Relaxed structures: amorphous SiO2/HfO2 with an oxide layer of 75% W and 25% Gd

Each slab has the added oxide between SiO2 below and HfO2 above. Learned potentials melted, quenched and relaxed it. DFT then relaxed only its middle, for up to 12 steps.

A slab (Gd2Hf24O117Si24W6), relaxed in r2SCAN:
173
Lattice="10.5 0 0 0 10.5 0 0 0 30" pbc="T T F"
O 4.412 6.795 5.106
O 7.144 5.593 5.207
O 6.762 8.245 5.245
O 9.366 8.758 5.254
O 7.743 0.365 5.44
O 1.712 7.989 5.436
O 1.966 5.513 5.642
Si 6.051 6.814 5.621
O 9.973 4.476 5.689
Si 2.872 6.86 5.827
Si 7.913 9.271 5.835
O 7.751 3.126 5.985
Si 8.308 4.665 6.011
O 5.55 1.588 6.116
Si 0.274 8.526 6.074
Si 7.18 1.645 6.315
Si 0.908 4.649 6.548
O 0.64 10.018 6.565
O 3.124 0.401 6.666
O 1.903 3.441 7.071
Si 4.538 0.977 7.234
O 5.881 6.712 7.233
O 10.245 7.582 7.274
O 8.402 5.485 7.408
O 3.268 7.054 7.404
Si 1.796 0.036 7.536
O 7.734 9.245 7.483
O 4.245 4.676 7.609
O 7.498 1.3 7.893
O 0.429 5.288 7.98
Si 4.544 6.226 7.991
Si 3.195 3.532 8.083
Si 9.655 6.299 8.059
O 5.365 10.351 8.084
O 4.045 2.17 8.191
O 1.057 1.199 8.431
Si 6.973 10.341 8.442
O 2.264 9.379 8.582
O 9.245 6.623 9.547
O 2.77 3.849 9.621
O 4.619 6.505 9.553
O 9.732 10.374 9.758
Si 0.449 0.963 9.921
O 7.189 10.262 10.042
Si 2.514 9.452 10.221
O 4.036 9.939 10.643
O 1.641 0.225 10.728
O 6.901 6.002 10.689
O 0.135 2.306 10.787
Si 8.591 9.868 10.827
O 4.351 2.151 10.95
Si 5.296 6.061 10.946
Si 8.348 6.726 10.871
Si 3.453 3.521 11.054
O 2.153 8.171 11.188
O 8.357 8.313 11.176
O 4.548 4.685 11.429
W 4.72 0.6 11.977
O 5.051 7.21 12.005
O 2.236 3.279 12.113
O 9.078 5.965 12.056
O 9.021 0.14 12.165
Si 0.685 2.756 12.291
O 5.77 9.678 12.711
O 6.17 1.739 12.767
Si 2.025 8.361 12.851
O 10.366 3.97 12.973
O 0.891 9.467 12.967
O 3.5 0.826 13.118
Si 5.07 8.268 13.212
Si 10.214 0.019 13.313
O 0.448 1.492 13.286
Si 9.195 5.027 13.347
O 3.513 8.72 13.359
O 7.797 4.088 13.461
O 1.641 7.181 13.936
W 6.759 2.741 14.158
O 5.763 7.59 14.47
O 9.489 9.976 14.591
O 9.288 5.89 14.657
O 5.371 3.3 15.095
O 7.678 1.723 15.222
O 3.584 5.81 15.574
W 2.052 6.912 15.787
O 0.828 5.73 16.121
O 3.747 8.429 16.088
O 7.053 5.635 16.22
Hf 5.367 6.627 16.183
O 6.121 10.012 16.173
O 1.73 3.097 16.319
Gd 8.434 10.03 16.349
O 3.773 0.829 16.535
O 10.052 1.2 16.51
Hf 8.931 6.126 16.644
O 1.249 8.264 16.718
O 9.379 4.036 16.784
W 0.119 2.78 17.004
Gd 3.952 3.14 16.97
O 8.314 7.969 17.046
W 4.56 9.804 17.015
O 4.947 5.077 17.824
O 5.46 7.847 17.797
O 2.799 6.592 17.969
O 0.098 6.585 18.613
O 5.596 2.628 18.694
O 8.109 5.973 18.664
O 2.985 9.676 18.657
O 5.374 10.349 18.687
O 2.979 2.446 18.83
O 0.381 2.472 18.783
O 8.019 9.892 18.784
O 8.133 2.692 18.885
Hf 1.481 8.021 18.877
O 0.393 9.82 18.865
Hf 7.189 7.869 19.016
Hf 6.869 4.358 19.219
Hf 1.849 0.845 19.327
W 4.112 6.145 19.294
Hf 7.005 1.066 19.37
O 5.878 6.269 19.811
O 3.469 4.732 20.131
O 3.436 7.685 20.168
Hf 9.698 6.09 20.334
Hf 4.339 2.646 20.406
O 8.638 7.906 20.429
Hf 4.399 9.619 20.396
Hf 9.578 9.736 20.405
Hf 9.601 2.82 20.468
O 8.417 4.478 20.6
O 6.052 8.588 20.613
O 3.22 0.827 20.742
O 8.499 0.979 20.727
O 0.524 0.979 20.846
O 5.872 3.951 20.846
O 0.404 4.425 20.81
O 0.652 8.015 20.775
O 5.707 1.018 20.877
O 4.606 2.702 22.504
O 9.86 2.701 22.48
O 4.605 6.202 22.502
O 9.859 6.2 22.479
O 4.605 9.701 22.503
O 9.858 9.7 22.48
O 1.888 2.694 22.689
O 7.133 2.704 22.687
O 1.887 6.196 22.686
O 7.132 6.201 22.688
O 1.888 9.697 22.689
O 7.13 9.702 22.69
Hf 0.774 0.946 22.967
Hf 6.018 0.952 22.985
Hf 0.773 4.446 22.965
Hf 6.018 4.451 22.985
Hf 0.773 7.947 22.965
Hf 6.018 7.95 22.985
Hf 3.353 2.695 24.087
Hf 8.61 2.701 24.067
Hf 3.352 6.196 24.084
Hf 8.61 6.199 24.067
Hf 3.353 9.695 24.086
Hf 8.609 9.7 24.067
O 9.901 0.95 24.435
O 9.904 4.447 24.435
O 9.902 7.951 24.434
O 2.205 0.945 24.507
O 4.648 0.949 24.459
O 7.462 0.953 24.502
O 2.205 4.446 24.502
O 4.649 4.449 24.461
O 7.464 4.452 24.503
O 2.205 7.945 24.503
O 4.649 7.947 24.46
O 7.463 7.95 24.501

A slab (Gd2Hf24O117Si24W6), relaxed in r2SCAN:
173
Lattice="10.5 0 0 0 10.5 0 0 0 30" pbc="T T F"
O 4.008 6.889 5.039
O 0.987 2.714 5.177
O 1.86 5.415 5.165
O 1.375 8.033 5.223
O 0.278 0.039 5.37
O 5.607 4.732 5.409
O 6.736 7.254 5.424
Si 2.464 6.873 5.636
O 9.162 8.438 5.577
Si 5.41 6.345 5.733
O 5.872 1.86 5.76
Si 0.933 4.253 5.798
O 9.908 4.815 5.904
Si 0.179 8.973 5.876
Si 1.073 1.298 6.029
O 6.916 9.828 6.022
O 2.594 0.757 6.25
Si 6.163 3.413 6.226
O 7.766 3.491 6.245
Si 7.649 8.38 6.215
Si 6.219 0.589 6.757
Si 8.824 4.387 7.045
O 1.383 4.031 7.328
O 5.21 6.527 7.332
O 2.664 7.051 7.256
O 4.829 0.07 7.453
O 0.377 8.959 7.474
O 0.527 1.597 7.559
Si 3.307 0.58 7.705
O 5.564 3.476 7.727
O 8.032 5.595 7.724
O 7.77 8.082 7.825
O 7.292 1.156 7.869
Si 3.836 6.4 8.183
O 3.392 2.081 8.327
Si 0.557 3.048 8.307
O 9.531 3.603 8.285
O 3.46 4.846 8.305
Si 4.21 3.451 8.591
O 2.446 10.055 8.667
Si 7.88 6.785 8.799
Si 1.057 9.303 8.87
Si 7.545 1.239 9.551
O 4.108 7.072 9.624
O 0.031 10.286 9.598
O 9.233 6.845 9.686
O 6.648 6.515 9.815
O 1.142 7.956 9.782
O 0.821 2.724 9.864
O 8.692 2.284 10.06
O 4.383 3.564 10.163
O 8.042 10.315 10.216
O 6.262 1.732 10.454
Si 5.331 6.873 10.712
Si 10.396 7.388 10.66
Si 10.081 2.347 10.905
Si 9.543 10.135 10.853
O 2.501 0.723 11.331
O 0.466 6.158 11.546
O 9.776 8.659 11.514
Si 4.047 4.169 11.594
O 10.008 0.936 11.746
O 4.775 5.625 11.723
O 5.576 7.983 11.803
O 10.281 3.59 11.932
O 2.449 4.356 11.916
Si 5.924 1.909 12.049
Si 0.884 4.74 12.183
O 5.207 0.498 12.476
O 4.813 3.053 12.493
W 3.372 0.166 12.707
O 3.107 8.919 12.889
O 7.234 2.21 12.97
Gd 4.748 7.424 13.739
O 0.731 4.939 13.815
O 2.8 1.132 14.108
Si 7.25 2.521 14.595
O 3.265 5.816 14.731
O 6.978 4.029 14.965
O 5.142 9.142 15.042
O 5.992 1.616 15.139
O 6.179 6.466 15.12
O 0.299 0.637 15.242
W 1.707 5.269 15.318
O 8.57 1.953 15.361
O 7.635 10.023 15.428
O 2.391 8.764 15.514
W 5.644 0.03 16.029
W 9.197 0.254 16.005
Gd 2.12 1.466 16.176
O 1.875 3.747 16.244
O 0.924 6.569 16.222
O 9.991 8.866 16.232
W 6.964 5.42 16.387
O 8.679 5.597 16.426
O 4.043 0.611 16.584
W 1.226 8.623 16.777
O 6.365 4.025 17.596
O 1.454 10.274 17.631
O 9.361 0.468 17.749
O 6.284 10.337 17.678
O 6.519 6.644 17.781
O 1.866 7.721 18.241
O 1.849 2.029 19.187
O 4.61 1.816 19.346
Hf 0.483 0.356 19.421
O 7.114 1.785 19.422
Hf 5.869 3.446 19.423
O 9.964 5.33 19.433
O 4.635 8.866 19.412
O 9.899 2.092 19.52
O 1.996 5.255 19.454
Hf 5.922 7.255 19.529
O 10.223 8.826 19.486
O 7.216 8.904 19.507
O 4.931 5.361 19.551
Hf 6.041 0.085 19.721
Hf 0.731 6.948 19.716
Hf 0.777 3.645 19.866
O 2.157 10.435 20.596
O 7.429 3.834 20.721
Hf 3.281 1.813 20.819
O 7.456 6.89 20.812
Hf 8.48 1.907 20.909
Hf 3.454 5.322 20.906
Hf 8.665 8.886 20.87
Hf 8.674 5.36 20.983
O 2.2 7.242 21.005
Hf 3.41 8.87 20.974
O 7.46 0.118 21.225
O 9.938 0.174 21.266
O 2.183 3.531 21.261
O 4.672 3.535 21.315
O 4.654 0.126 21.381
O 4.698 7.135 21.392
O 9.955 7.107 21.4
O 9.944 3.651 21.452
O 3.538 1.861 23.032
O 8.789 1.864 23.021
O 3.538 5.36 23.032
O 8.792 5.366 23.018
O 3.534 8.868 23.032
O 8.788 8.874 23.018
O 0.82 1.865 23.223
O 6.066 1.862 23.226
O 0.821 5.362 23.22
O 6.066 5.365 23.218
O 0.817 8.866 23.225
O 6.064 8.865 23.219
Hf 4.95 0.114 23.515
Hf 10.204 0.117 23.506
Hf 4.953 3.613 23.512
Hf 10.206 3.613 23.503
Hf 4.952 7.114 23.513
Hf 10.207 7.114 23.501
Hf 2.29 1.861 24.618
Hf 7.544 1.863 24.608
Hf 2.289 5.359 24.616
Hf 7.542 5.365 24.603
Hf 2.288 8.863 24.619
Hf 7.541 8.865 24.604
O 1.142 0.115 25.039
O 3.586 0.113 24.994
O 6.396 0.112 25.037
O 8.837 0.117 24.981
O 1.142 3.614 25.039
O 3.586 3.609 24.988
O 6.397 3.617 25.034
O 8.837 3.615 24.974
O 1.144 7.111 25.034
O 3.587 7.112 24.988
O 6.398 7.116 25.032
O 8.839 7.117 24.971

A slab (Gd2Hf24O117Si24W6), relaxed in r2SCAN:
173
Lattice="10.5 0 0 0 10.5 0 0 0 31" pbc="T T F"
O 7.545 0.778 5.499
O 10.329 0.141 5.615
O 1.851 8.677 5.727
O 4.796 1.503 5.843
O 2.401 5.958 5.945
O 2.276 0.732 5.993
O 6.737 3.185 6.011
Si 8.825 0.057 6.228
O 4.416 7.71 6.229
O 8.548 8.969 6.223
Si 6.364 1.635 6.256
Si 1.202 10.078 6.321
O 6.147 5.694 6.423
Si 2.773 7.508 6.381
O 2.776 3.269 6.503
Si 3.366 1.736 6.61
Si 2.027 4.667 6.913
O 0.393 4.509 6.959
Si 6.69 4.343 7.124
O 9.346 6.672 7.164
Si 5.548 6.995 7.185
Si 8.456 7.984 7.489
O 8.212 4.478 7.667
O 6.854 7.806 7.697
O 8.913 0.657 7.76
O 6.475 1.238 7.839
Si 9.656 5.201 7.775
O 0.888 9.844 7.911
O 2.497 7.604 7.98
O 3.584 1.217 8.126
O 5.593 3.934 8.266
O 2.55 5.073 8.401
O 4.798 6.534 8.545
Si 7.773 1.135 8.822
O 9.142 8.653 8.793
Si 3.217 6.475 8.891
Si 0.05 9.358 9.213
O 10.115 5.268 9.322
O 8.255 2.533 9.503
Si 3.935 1.053 9.677
Si 5.31 3.68 9.846
O 7.397 0.216 10.107
O 5.146 2.072 10.068
O 0.861 8.298 10.15
O 10.248 0.077 10.267
O 4.345 10.103 10.305
O 3.022 6.765 10.425
O 2.561 1.45 10.462
O 3.939 4.219 10.495
O 6.616 4.32 10.579
Si 7.875 3.338 10.883
Si 10.388 5.043 10.905
O 1.369 4.433 11.186
O 9.188 4.086 11.435
Si 7.292 0.662 11.688
Si 2.886 4.243 11.744
O 10.308 6.457 11.691
Si 0.624 7.842 11.703
Si 10.166 0.042 11.907
O 7.236 2.267 11.907
Si 4.564 9.79 11.925
Si 3.341 7.026 11.977
Si 2.362 1.379 12.069
O 4.495 8.157 12.102
O 6.003 10.423 12.312
O 8.683 0.33 12.429
O 0.816 1.074 12.443
O 10.393 9.044 12.462
O 3.28 0.118 12.638
O 2.878 2.842 12.607
O 3.437 5.527 12.621
O 2.005 7.733 12.559
O 4.691 9.371 14.389
O 0.293 4.66 14.626
Gd 2.564 9.483 15.119
O 0.46 0.24 15.314
O 0.646 7.945 15.266
O 7.2 9.05 15.441
O 8.54 3.362 15.478
W 5.769 9.935 15.731
O 6.414 1.169 15.796
O 3.564 0.698 15.875
O 3.448 7.555 16.014
W 9.917 4.435 16.086
O 3.229 4.77 16.261
O 9.422 6.218 16.54
Gd 3.177 2.493 16.795
W 0.073 7.664 16.891
W 10.495 0.342 17.018
Hf 7.304 2.523 16.957
O 8.951 1.276 17.109
O 0.76 3.858 17.196
W 3.403 6.256 17.214
O 9.308 9.093 17.203
O 5.162 9.324 17.332
O 1.347 9.264 17.35
O 5.375 3.136 17.524
O 1.44 6.593 17.515
O 1.287 1.422 17.607
O 8.449 4.156 17.744
O 5.044 5.952 17.906
O 3.027 5.19 19.031
O 3.29 7.844 19.048
O 7.428 2.425 19.054
O 3.157 2.75 19.093
O 10.305 7.858 19.101
O 6.865 10.384 19.143
Hf 4.874 4.139 19.217
O 6.891 7.872 19.245
O 3.369 10.408 19.188
O 10.326 10.403 19.16
O 10.143 5.15 19.295
O 10.125 2.76 19.409
Hf 8.529 9.225 19.429
Hf 1.681 9.31 19.429
Hf 5.14 9.26 19.363
Hf 1.359 3.988 19.473
W 8.567 4.052 19.61
O 6.814 4.819 19.561
Hf 3.371 1.379 20.629
Hf 6.83 1.327 20.654
Hf 10.334 1.292 20.733
Hf 3.22 6.633 20.676
Hf 6.686 6.568 20.706
Hf 10.284 6.664 20.708
O 4.889 5.537 20.814
O 5.099 0.247 20.869
O 8.583 0.247 20.913
O 1.596 0.273 20.891
O 5.098 2.782 20.887
O 1.49 5.496 20.902
O 8.536 5.517 20.974
O 1.548 2.791 21.111
O 5.011 8.032 21.088
O 1.547 8.06 21.084
O 8.639 8.068 21.118
O 8.441 2.881 21.186
O 3.289 1.714 22.762
O 6.792 1.716 22.761
O 10.288 1.715 22.765
O 3.29 6.964 22.758
O 6.801 6.966 22.758
O 10.281 6.966 22.758
O 6.789 4.242 22.95
O 6.792 9.493 22.949
O 3.288 4.239 22.955
O 10.287 4.241 22.954
O 3.29 9.49 22.953
O 10.289 9.493 22.952
Hf 1.536 3.125 23.248
Hf 5.039 3.126 23.244
Hf 8.537 3.124 23.245
Hf 1.537 8.379 23.241
Hf 5.042 8.377 23.239
Hf 8.54 8.374 23.243
Hf 3.29 0.461 24.344
Hf 6.792 0.46 24.343
Hf 10.289 0.459 24.347
Hf 3.289 5.712 24.341
Hf 6.791 5.712 24.34
Hf 10.286 5.713 24.342
O 1.539 1.755 24.72
O 5.041 1.754 24.715
O 8.535 1.752 24.719
O 1.535 7.005 24.709
O 5.042 7.005 24.709
O 8.54 7.004 24.721
O 1.537 4.566 24.77
O 5.039 4.564 24.768
O 8.536 4.56 24.77
O 1.539 9.813 24.768
O 5.041 9.812 24.767
O 8.539 9.809 24.77

A slab (Gd2Hf24O117Si24W6), relaxed in r2SCAN:
173
Lattice="10.5 0 0 0 10.5 0 0 0 30" pbc="T T F"
O 3.939 5.173 5.113
O 6.318 6.711 5.09
O 1.421 1.264 5.344
O 8.316 8.392 5.268
O 9.181 1.003 5.41
O 1.202 4.577 5.408
O 3.978 0.631 5.545
O 0.269 9.429 5.544
O 8.992 4.563 5.606
O 10.44 6.802 5.616
O 5.67 9.144 5.576
O 6.534 1.057 5.769
Si 5.37 5.598 5.781
Si 0.126 0.5 5.927
O 6.305 4.277 5.938
Si 6.825 8.054 5.851
Si 2.709 4.539 6
Si 9.786 8.22 5.975
Si 10.389 5.257 6.089
Si 5.329 0.082 6.219
Si 2.78 1.459 6.213
O 3.137 3.019 6.298
Si 7.97 1.132 6.491
Si 7.769 4.099 6.596
O 8.038 2.604 7.126
O 4.993 6.322 7.182
O 2.613 5.385 7.385
O 0.086 0.824 7.54
O 7.034 8.044 7.48
O 9.595 8.329 7.59
O 8.042 10.459 7.603
O 2.591 0.856 7.714
O 10.423 5.112 7.723
O 5.168 0.045 7.842
O 7.86 4.992 7.946
Si 3.793 6.082 8.225
Si 8.206 8.943 8.169
Si 1.27 0.757 8.641
Si 9.235 4.966 8.815
O 3.418 7.455 9.001
O 4.105 4.803 9.23
Si 5.109 0.556 9.4
O 1.296 9.896 9.472
O 1.101 2.012 9.608
O 4.523 2.1 9.676
O 9.3 3.621 9.725
O 8.335 8.913 9.775
O 9.321 6.189 9.867
O 6.596 0.683 10.05
O 4.402 9.745 10.137
Si 4.133 3.598 10.334
Si 3.76 8.249 10.396
O 6.887 6.012 10.702
O 2.739 3.27 11.117
Si 1.364 9.765 11.09
Si 1.503 2.241 11.164
Si 8.41 6.108 11.214
O 4.634 7.176 11.234
Si 9.234 3.338 11.326
O 2.453 8.592 11.334
Si 8.84 8.947 11.318
O 5.039 4.356 11.471
Si 7.116 0.926 11.571
O 8.163 2.164 11.601
O 10.378 9.373 11.565
O 1.789 0.717 11.73
Si 5.583 5.897 11.674
O 0.2 2.89 11.886
O 8.819 4.755 12.04
O 8.656 7.492 12.019
O 7.893 10.037 12.066
O 5.934 1.007 12.635
O 6.033 6.187 13.173
O 2.586 3.008 14.085
Gd 5.759 9.959 14.093
O 4.309 8.215 14.466
O 2.581 5.649 14.684
O 1.709 8.502 14.999
O 7.314 8.686 15.044
O 5.998 4.064 15.09
Gd 6.493 6.408 15.204
W 1.764 3.683 15.43
O 5.547 1.122 15.546
O 8.251 2.312 15.484
W 3.249 7.103 15.455
O 0.385 5.023 15.687
O 0.553 2.387 15.819
W 6.528 2.603 15.909
O 8.424 5.705 16.046
O 10.139 10.171 16.232
O 4.585 6.375 16.369
Hf 8.427 8.891 16.642
W 1.127 9.107 16.607
O 10.097 7.587 16.777
O 2.736 3.687 16.942
O 2.288 10.406 16.981
Hf 9.577 1.71 17.072
W 9.862 5.598 17.127
O 2.375 7.544 17.102
O 7.887 0.259 17.239
O 7.191 7.523 17.444
O 9.406 3.792 17.637
O 6.546 3.021 17.661
O 0.979 5.574 18.32
O 0.457 1.364 18.462
O 0.913 9.003 18.6
O 8.773 5.914 18.791
O 8.758 8.921 18.86
O 8.532 1.948 18.994
O 3.211 2.026 19.026
Hf 2.266 3.92 19.013
O 3.466 5.57 19.069
O 6.433 5.617 19.094
O 3.377 9.027 19.085
Hf 2.136 0.245 19.17
Hf 7.77 3.976 19.185
Hf 2.201 7.245 19.248
O 6.321 8.96 19.214
Hf 7.541 0.138 19.263
W 7.357 7.291 19.351
O 5.856 0.598 20.184
O 0.862 3.369 20.209
O 5.933 3.583 20.273
Hf 10.053 1.985 20.474
Hf 4.589 2.088 20.529
Hf 4.867 5.442 20.503
Hf 10.137 8.921 20.478
Hf 4.736 9.043 20.511
O 0.837 7.422 20.606
O 0.749 0.177 20.651
O 5.95 7.237 20.718
O 8.48 7.532 20.849
O 8.675 0.173 20.909
O 3.442 0.259 20.936
O 8.648 3.584 20.888
O 3.446 3.838 20.908
O 3.513 7.284 20.919
O 4.599 2.003 22.582
O 9.848 2.002 22.579
O 4.599 5.508 22.581
O 9.849 5.512 22.577
O 4.599 9.009 22.581
O 9.85 9.009 22.578
O 2.071 2.013 22.775
O 7.321 2.013 22.775
O 2.072 5.512 22.776
O 7.32 5.512 22.773
O 2.071 9.011 22.774
O 7.323 9.011 22.774
Hf 3.187 0.262 23.064
Hf 8.437 0.262 23.062
Hf 3.186 3.762 23.068
Hf 8.434 3.764 23.064
Hf 3.186 7.263 23.065
Hf 8.437 7.262 23.062
Hf 0.601 2.009 24.164
Hf 5.851 2.009 24.166
Hf 0.6 5.511 24.163
Hf 5.851 5.511 24.166
Hf 0.601 9.01 24.163
Hf 5.853 9.01 24.165
O 4.559 0.262 24.537
O 9.807 0.262 24.535
O 4.558 3.761 24.539
O 9.808 3.763 24.533
O 4.558 7.265 24.537
O 9.807 7.263 24.535
O 1.748 0.261 24.588
O 6.999 0.261 24.588
O 1.748 3.761 24.591
O 6.999 3.763 24.591
O 1.748 7.261 24.589
O 7 7.259 24.59

A slab (Gd2Hf24O117Si24W6), relaxed in r2SCAN:
173
Lattice="10.5 0 0 0 10.5 0 0 0 31" pbc="T T F"
O 1.486 5.811 5.474
O 2.027 2.975 5.73
O 1.448 0.438 5.768
O 0.643 8.482 5.831
O 9.312 0.175 6.149
O 3.98 1.221 6.146
O 10.128 4.132 6.227
Si 1.259 4.335 6.188
O 6.756 0.891 6.311
Si 1.515 7.2 6.383
O 5.111 9.277 6.392
Si 0.287 9.986 6.39
Si 2.407 1.551 6.464
O 3.102 7.544 6.597
Si 5.26 0.381 6.716
Si 8.188 0.898 7.123
Si 4.492 8.036 7.275
O 8.543 2.497 7.45
O 7.865 5.227 7.404
Si 9.067 4.085 7.483
O 5.612 6.841 7.471
O 1.867 4.511 7.691
O 0.76 6.857 7.79
O 0.387 9.993 8.013
O 2.063 1.444 8.094
O 5.217 0.581 8.317
Si 6.961 6.324 8.269
O 8.077 10.421 8.468
Si 0.943 5.465 8.611
O 10.018 4.666 8.733
O 7.754 7.709 8.702
O 4.125 8.691 8.732
Si 0.948 0.635 9.015
O 10.276 1.701 9.432
Si 7.737 9.156 9.437
Si 4.861 9.972 9.425
O 6.749 5.493 9.68
O 6.252 9.398 10.021
O 1.429 5.792 10.13
O 1.593 10.494 10.296
O 8.299 3.375 10.468
O 4.112 0.017 10.701
Si 9.32 2.099 10.692
O 8.727 9.021 10.683
Si 7.029 4.363 10.807
O 5.612 3.563 10.96
O 8.468 0.886 11.243
O 1.504 8.171 11.37
Si 1.444 6.577 11.548
Si 1.342 9.738 11.692
O 10.482 2.395 11.863
Si 8.843 9.892 12.092
Si 3.874 0.418 12.227
O 3.791 2.032 12.231
O 7.24 5.017 12.312
O 10.46 10.219 12.308
Si 4.999 3.085 12.381
O 2.768 6.108 12.36
O 0.102 6.313 12.456
O 2.508 10.228 12.716
O 8.963 8.46 13.025
O 6.264 2.322 13.108
O 5.081 10.478 13.218
O 4.424 4.274 13.291
O 7.728 10.45 13.252
O 9.223 3.855 13.418
Si 9.732 7.207 13.522
Si 6.434 0.787 13.6
Si 3.693 5.669 13.607
W 0.001 2.536 13.71
Si 7.988 4.828 13.738
O 1.603 3.056 13.956
O 8.606 6.256 14.219
O 4.749 6.666 14.235
O 10.158 0.923 14.605
O 0.281 7.511 14.782
O 2.527 5.461 14.856
O 7.279 4.457 15.155
O 6.503 0.955 15.263
O 2.599 8.216 15.421
O 9.944 3.053 15.648
W 1.456 6.534 15.849
O 6.908 8.465 15.764
Gd 6.132 6.323 15.873
O 4.712 9.943 16.403
W 9.738 1.36 16.487
O 0.218 5.443 16.502
W 6.7 10.047 16.456
O 8.59 10.375 16.582
O 4.869 4.533 16.736
W 3.531 8.629 16.91
Gd 8.798 4.48 17.01
O 0.734 0.999 17.215
O 4.723 7.385 17.332
O 2.172 6.855 17.505
O 8.731 2.351 17.771
O 7.449 5.988 17.793
O 2.466 9.488 18.059
O 6.013 2.31 18.218
O 3.194 2.74 18.198
W 4.75 3.635 18.226
O 6.587 10.035 18.256
O 8.781 4.31 19.563
O 6.18 4.352 19.56
O 3.814 4.759 19.565
Hf 7.566 2.613 19.728
O 1.164 4.268 19.721
O 8.72 7.809 19.707
O 0.859 0.758 19.768
Hf 7.404 6.124 19.824
O 6.208 7.748 19.776
O 0.946 7.783 19.768
O 3.382 0.729 19.87
O 8.385 0.738 19.877
O 3.428 7.795 19.884
Hf 2.034 2.371 19.994
Hf 2.128 6.131 20.012
Hf 7.449 9.368 19.994
Hf 2.088 9.513 20.1
O 5.884 2.397 21.024
Hf 10.077 4.303 21.208
O 5.867 9.741 21.202
Hf 4.657 0.828 21.329
Hf 9.94 0.77 21.252
Hf 4.857 4.384 21.296
Hf 4.811 7.802 21.253
Hf 10.039 7.759 21.255
O 0.577 2.521 21.477
O 0.688 6.021 21.482
O 5.949 6.015 21.478
O 0.585 9.545 21.529
O 3.344 2.655 21.625
O 8.564 2.651 21.605
O 8.648 6.015 21.614
O 3.376 5.974 21.705
O 8.588 9.479 21.726
O 3.37 9.52 21.766
O 9.745 0.806 23.344
O 9.746 4.304 23.348
O 9.749 7.801 23.349
O 4.498 0.797 23.356
O 4.502 4.299 23.354
O 4.502 7.792 23.359
O 1.971 0.792 23.54
O 7.217 0.807 23.548
O 1.971 4.292 23.542
O 1.975 7.791 23.547
O 7.219 4.309 23.553
O 7.22 7.804 23.551
Hf 3.087 2.544 23.834
Hf 8.333 2.556 23.833
Hf 3.09 6.04 23.837
Hf 8.335 6.055 23.837
Hf 3.088 9.543 23.838
Hf 8.332 9.556 23.831
Hf 0.498 0.794 24.928
Hf 5.749 0.802 24.942
Hf 0.499 4.292 24.931
Hf 5.748 4.302 24.944
Hf 0.5 7.792 24.933
Hf 5.751 7.799 24.946
O 4.455 2.551 25.311
O 9.705 2.552 25.304
O 4.452 6.043 25.319
O 9.703 6.05 25.31
O 4.452 9.549 25.317
O 9.702 9.556 25.302
O 1.647 2.541 25.355
O 6.898 2.553 25.364
O 1.644 6.039 25.356
O 6.897 6.056 25.37
O 1.643 9.542 25.356
O 6.894 9.553 25.361
